Relaxed structures: R-3m PtCoO2(01-12) on P63/mmc Be(0001)

5 cells of PtCoO2(01-12) on 19 of Be(0001), with [4-1-3-1] along [7-5-20]; the film is strained by −0.2% and −2.7% in the plane and +1.3% along its normal. The learned potential PET-MAD placed the film on the substrate, for up to three pairs of terminations. DFT then relaxed up to 6 Å on each side of the interface, with the rest of the substrate held and the rest of the film rigid, and the same atoms of each slab alone.

The interface (114 Be, 25 Co, 50 O and 25 Pt atoms), relaxed in r2SCAN+rVV10:
214
Lattice="-2.2614 7.8338 0 -10.1763 -1.9584 0 0 0 34.56" pbc="T T F"
Be -10.177 -0.652 6.776
Be -7.916 -0.652 6.776
Be -5.654 -0.652 6.776
Be -3.393 -0.652 6.776
Be -9.046 1.306 6.776
Be -6.785 1.306 6.776
Be -4.524 1.306 6.776
Be -2.262 1.306 6.776
Be -10.177 3.265 6.776
Be -7.916 3.265 6.776
Be -5.654 3.265 6.776
Be -3.393 3.265 6.776
Be -1.132 3.265 6.776
Be -11.308 5.223 6.776
Be -9.046 5.223 6.776
Be -6.785 5.223 6.776
Be -4.524 5.223 6.776
Be -2.262 5.223 6.776
Be -3.393 7.182 6.776
Be -9.046 -1.302 8.607
Be -6.784 -1.302 8.607
Be -10.176 0.656 8.607
Be -7.915 0.656 8.607
Be -5.653 0.656 8.607
Be -3.392 0.656 8.607
Be -1.131 0.656 8.607
Be -11.307 2.614 8.607
Be -9.046 2.614 8.607
Be -6.784 2.614 8.607
Be -4.523 2.614 8.607
Be -2.261 2.614 8.607
Be -10.176 4.573 8.607
Be -7.915 4.573 8.607
Be -5.653 4.573 8.607
Be -3.392 4.573 8.607
Be -6.784 6.531 8.607
Be -4.523 6.531 8.607
Be -2.261 6.531 8.607
Be -10.174 -0.651 10.392
Be -7.912 -0.651 10.392
Be -5.651 -0.651 10.392
Be -3.389 -0.651 10.392
Be -9.043 1.307 10.392
Be -6.781 1.307 10.392
Be -4.52 1.307 10.392
Be -2.259 1.307 10.392
Be -10.174 3.266 10.392
Be -7.912 3.266 10.392
Be -5.651 3.266 10.392
Be -3.389 3.266 10.392
Be -1.128 3.266 10.392
Be -11.304 5.224 10.392
Be -9.043 5.224 10.392
Be -6.781 5.224 10.392
Be -4.52 5.224 10.392
Be -2.259 5.224 10.392
Be -3.389 7.183 10.392
Be -9.069 -1.309 12.212
Be -6.8 -1.309 12.167
Be -5.66 0.644 12.171
Be -3.403 0.639 12.197
Be -10.165 0.661 12.178
Be -7.916 0.651 12.175
Be -1.148 0.653 12.207
Be -11.305 2.617 12.187
Be -9.048 2.617 12.191
Be -6.789 2.602 12.193
Be -4.531 2.613 12.214
Be -2.262 2.605 12.202
Be -10.191 4.571 12.186
Be -7.923 4.567 12.197
Be -5.653 4.568 12.193
Be -3.385 4.576 12.186
Be -6.79 6.519 12.174
Be -4.527 6.522 12.192
Be -2.275 6.522 12.194
Be -5.652 -0.656 13.947
Be -6.765 1.242 13.946
Be -9.044 5.235 13.933
Be -7.956 -0.655 13.951
Be -10.25 -0.645 14.006
Be -8.959 1.344 13.951
Be -4.534 1.293 13.963
Be -2.313 1.302 14.007
Be -10.147 3.261 13.986
Be -7.922 3.312 14.023
Be -5.64 3.268 14.035
Be -3.398 3.282 13.989
Be -1.105 3.296 13.965
Be -11.295 5.244 14.023
Be -6.806 5.21 13.963
Be -4.483 5.237 13.96
Be -2.226 5.209 13.988
Be -5.645 7.133 13.984
Be -3.429 7.194 14.001
Be -10.075 0.758 15.562
Be -6.849 6.537 15.632
Be -6.79 -1.264 15.716
Be -3.53 0.515 15.748
Be -5.679 0.626 15.727
Be -6.801 2.463 15.656
Be -2.116 2.657 15.731
Be -10.207 4.555 15.732
Be -5.705 4.6 15.72
Be -2.293 6.493 15.67
Be -9.134 -1.233 15.782
Be -7.892 0.646 15.795
Be -4.518 2.553 15.785
Be -3.344 4.589 15.77
Be -1.259 0.663 15.851
Be -11.329 2.635 15.871
Be -9.021 2.558 15.857
Be -7.847 4.561 15.903
Be -4.55 6.502 15.903
O -9.146 5.338 16.977
O -1.672 1.824 17.131
O -6.672 4.218 17.111
O -9.362 -1.313 17.329
O -4.194 3.028 17.268
Co -7.39 5.876 17.731
Co -7.619 -0.808 17.762
Pt -2.564 0.12 17.83
Co -10.105 0.343 17.758
Pt -7.53 2.453 17.821
Co -2.435 3.499 17.753
Pt -10.057 3.604 17.8
Co -4.899 4.698 17.761
Pt -5.038 1.31 17.883
Pt -2.334 6.783 17.928
O -5.903 -0.409 18.392
O -8.39 0.75 18.409
O -10.895 1.916 18.394
O -3.199 5.061 18.42
O -5.697 6.257 18.401
O -7.868 -1.358 19.672
O -10.37 -0.178 19.695
O -2.676 2.953 19.678
O -5.177 4.137 19.668
O -7.66 5.309 19.67
Co -6.139 -0.906 20.214
Co -8.628 0.265 20.223
Co -11.118 1.441 20.222
Pt -6.03 2.438 20.237
Pt -8.513 3.613 20.237
Co -3.435 4.571 20.222
Pt -10.99 4.781 20.247
Co -5.925 5.754 20.219
Pt -1.051 0.091 20.272
Pt -3.531 1.258 20.252
O -4.402 -0.454 20.781
O -6.888 0.722 20.777
O -9.377 1.894 20.776
O -1.692 5.028 20.779
O -4.181 6.202 20.781
O -8.852 -0.199 22.042
O -1.164 2.935 22.041
O -3.652 4.109 22.044
O -6.139 5.284 22.04
O -8.626 6.46 22.038
Co -7.113 0.251 22.595
Pt -2.026 1.23 22.594
Co -9.601 1.426 22.595
Pt -4.513 2.405 22.594
Pt -7.001 3.58 22.594
Co -1.912 4.56 22.595
Pt -9.489 4.755 22.594
Co -4.399 5.735 22.595
Pt -11.976 5.931 22.594
Co -6.887 6.91 22.595
O -2.887 -0.477 23.145
O -5.375 0.698 23.145
O -7.862 1.873 23.145
O -10.35 3.048 23.145
O -2.661 6.182 23.145
O -7.331 -0.213 24.405
O -9.819 0.962 24.405
O -2.13 4.096 24.405
O -4.617 5.271 24.405
O -7.105 6.446 24.405
Pt -0.509 1.209 24.927
Pt -2.997 2.384 24.927
Pt -5.484 3.559 24.927
Pt -7.972 4.734 24.927
Pt -10.46 5.909 24.927
Co -5.598 0.227 24.974
Co -8.086 1.402 24.974
Co -10.573 2.577 24.974
Co -2.884 5.71 24.974
Co -5.372 6.885 24.974
O -3.86 0.674 25.508
O -6.347 1.849 25.508
O -8.835 3.024 25.508
O -11.322 4.199 25.508
O -3.634 7.333 25.508
O -5.813 -0.227 26.815
O -8.301 0.948 26.815
O -10.788 2.123 26.815
O -3.099 5.257 26.815
O -5.587 6.432 26.815
Pt -9.182 -0.787 27.271
Co -4.039 0.294 27.313
Co -6.526 1.469 27.313
Pt -1.494 2.347 27.271
Co -9.014 2.644 27.313
Pt -3.981 3.522 27.271
Co -11.501 3.819 27.313
Pt -6.469 4.697 27.271
Pt -8.956 5.872 27.271
Co -3.812 6.952 27.313
O -2.331 0.68 27.857
O -4.818 1.855 27.857
O -7.306 3.03 27.857
O -9.793 4.205 27.857
O -12.281 5.38 27.857

The strained slab of R-3m PtCoO2(01-12) alone (25 Co, 50 O and 25 Pt atoms), relaxed in r2SCAN+rVV10:
100
Lattice="-2.2614 7.8338 0 -10.1763 -1.9584 0 0 0 24" pbc="T T F"
O -9.435 -1.364 6.724
O -1.746 1.77 6.723
O -4.233 2.945 6.724
O -6.721 4.12 6.724
O -9.209 5.295 6.723
Co -7.73 -0.986 7.271
Pt -2.586 0.097 7.306
Co -10.218 0.189 7.271
Pt -5.073 1.272 7.306
Pt -7.561 2.447 7.306
Co -2.529 3.323 7.271
Pt -10.048 3.622 7.306
Co -5.017 4.498 7.271
Co -7.504 5.673 7.271
Pt -2.36 6.755 7.306
O -5.958 -0.469 7.78
O -8.445 0.706 7.78
O -10.933 1.881 7.78
O -3.244 5.014 7.78
O -5.732 6.19 7.78
O -7.905 -1.36 9.088
O -10.393 -0.185 9.088
O -2.704 2.949 9.088
O -5.192 4.124 9.088
O -7.679 5.299 9.088
Co -6.164 -0.906 9.61
Pt -1.076 0.072 9.641
Co -8.651 0.269 9.61
Pt -3.563 1.247 9.641
Co -11.139 1.444 9.61
Pt -6.051 2.422 9.641
Pt -8.538 3.597 9.641
Co -3.45 4.578 9.61
Pt -11.026 4.772 9.641
Co -5.938 5.753 9.61
O -4.424 -0.456 10.178
O -6.912 0.719 10.178
O -9.399 1.894 10.178
O -1.71 5.027 10.178
O -4.198 6.202 10.178
O -8.871 -0.198 11.45
O -1.183 2.935 11.45
O -3.67 4.11 11.45
O -6.158 5.285 11.45
O -8.645 6.461 11.45
Co -7.132 0.251 12.001
Pt -2.045 1.23 12.001
Co -9.62 1.426 12.001
Pt -4.532 2.405 12.001
Pt -7.02 3.58 12.001
Co -1.931 4.56 12.001
Pt -9.508 4.755 12.001
Co -4.418 5.735 12.001
Pt -11.995 5.931 12.001
Co -6.906 6.91 12.001
O -2.906 -0.477 12.552
O -5.394 0.698 12.552
O -7.881 1.873 12.552
O -10.369 3.048 12.552
O -2.68 6.182 12.552
O -7.35 -0.213 13.811
O -9.838 0.962 13.811
O -2.149 4.096 13.811
O -4.636 5.271 13.811
O -7.124 6.446 13.811
Pt -0.528 1.209 14.334
Pt -3.016 2.384 14.334
Pt -5.503 3.559 14.334
Pt -7.991 4.734 14.334
Pt -10.479 5.909 14.334
Co -5.617 0.227 14.381
Co -8.105 1.402 14.381
Co -10.592 2.577 14.381
Co -2.904 5.71 14.381
Co -5.391 6.885 14.381
O -3.879 0.674 14.915
O -6.366 1.849 14.915
O -8.854 3.024 14.915
O -11.341 4.199 14.915
O -3.653 7.333 14.915
O -5.832 -0.227 16.221
O -8.32 0.948 16.221
O -10.807 2.123 16.221
O -3.118 5.257 16.221
O -5.606 6.432 16.221
Pt -9.201 -0.787 16.677
Co -4.058 0.294 16.719
Co -6.545 1.469 16.719
Pt -1.513 2.347 16.677
Co -9.033 2.644 16.719
Pt -4 3.522 16.677
Co -11.52 3.819 16.719
Pt -6.488 4.697 16.677
Pt -8.975 5.872 16.677
Co -3.831 6.953 16.719
O -2.35 0.68 17.263
O -4.837 1.855 17.263
O -7.325 3.03 17.263
O -9.812 4.205 17.263
O -2.124 7.338 17.263
